Relaxed structures: YAs on BP(110)

The contact is strained to fit the semiconductor's face, in one or more orientations, and the learned potential PET-MAD chose the terminations. DFT then relaxed each cell, with the semiconductor's middle held.

A periodic cell with two interfaces (As14B36P42Y16), relaxed in r2SCAN:
108
Lattice="3.2046 4.532 0 -6.4092 4.532 0 4.8058 0.019 38.3762" pbc="T T T"
B -1.602 2.266 0.801
B 1.602 2.266 0.801
P -3.205 3.399 0.801
P 0 3.399 0.801
B -1.602 6.798 0.801
P -3.205 7.931 0.801
B -3.205 4.532 2.403
B 0 4.532 2.403
B 3.205 4.532 2.403
P -4.807 5.665 2.403
P -1.602 5.665 2.403
P 1.602 5.665 2.403
B -1.602 2.266 4.006
B 1.602 2.266 4.006
P -3.205 3.399 4.006
P 0 3.399 4.006
B -1.602 6.798 4.006
P -3.205 7.931 4.006
B -3.199 4.524 5.632
B -0.002 4.54 5.593
B 3.212 4.534 5.633
P -4.789 5.654 5.594
P -1.601 5.667 5.577
P 1.597 5.674 5.627
B -1.6 2.301 7.236
B 1.605 2.262 7.159
P 0.025 3.381 7.155
P 3.226 3.377 7.249
B -1.588 6.766 7.168
P -3.24 3.409 7.277
P -1.542 5.533 8.654
P 1.514 1.249 8.807
B 0.111 4.406 8.786
B 3.193 4.568 8.82
B -3.254 4.584 8.935
P 1.588 5.686 8.876
P 0.692 3.06 10.241
P 2.589 4.212 10.731
P -3.388 3.733 10.757
Y -1.774 5.96 11.149
Y -1.417 2.317 12.147
Y 1.52 0.232 12.924
As 2.932 2.642 12.867
As -0.075 4.801 12.872
As -0.177 1.486 14.859
As -3.284 3.712 14.91
Y 1.427 3.75 14.976
Y -1.699 5.993 14.975
Y 4.667 4.876 17.031
As 3.069 2.607 17.059
As -0.146 4.88 17.087
Y 1.465 7.139 17.058
Y 1.464 3.746 19.179
Y -1.741 6.012 19.191
As 3.068 6.011 19.182
As -0.137 8.277 19.188
As 3.061 2.618 21.284
As -0.134 4.877 21.311
Y 4.672 4.877 21.313
Y 1.465 7.145 21.34
Y 1.508 3.733 23.397
Y -1.773 6.021 23.394
As 3.128 5.983 23.463
As -0.173 8.29 23.511
Y 1.525 7.043 25.45
As 3.137 2.549 25.495
As -0.265 4.919 25.508
Y 4.996 4.601 26.208
Y 1.443 3.707 27.224
P 3.029 6.013 27.614
P -0.615 6.497 27.647
P 3.895 0.81 28.13
B 3.156 6.864 29.439
P 4.794 3.431 29.499
B 3.315 2.154 29.589
B -0.009 6.847 29.557
P 1.516 8.063 29.569
P 1.662 3.28 29.721
B 4.811 4.579 31.136
P 0.024 5.651 31.126
P 3.173 5.69 31.099
P 3.226 1.132 31.222
B -1.603 4.544 31.217
B 1.622 4.512 31.208
P 4.803 3.428 32.749
B 0.005 6.814 32.739
B 3.205 6.806 32.743
B 3.204 2.294 32.783
P 1.601 3.415 32.801
P 1.616 7.938 32.783
P 3.203 1.152 34.37
B -1.603 4.551 34.37
B 1.601 4.551 34.37
B 4.806 4.551 34.37
P -0.001 5.684 34.37
P 3.203 5.684 34.37
B 3.203 2.285 35.973
P 1.601 3.418 35.973
P 4.806 3.418 35.973
B -0.001 6.817 35.973
B 3.203 6.817 35.973
P 1.601 7.95 35.973
P 3.203 1.152 37.575
B -1.603 4.551 37.575
B 1.601 4.551 37.575
B 4.806 4.551 37.575
P -0.001 5.684 37.575
P 3.203 5.684 37.575
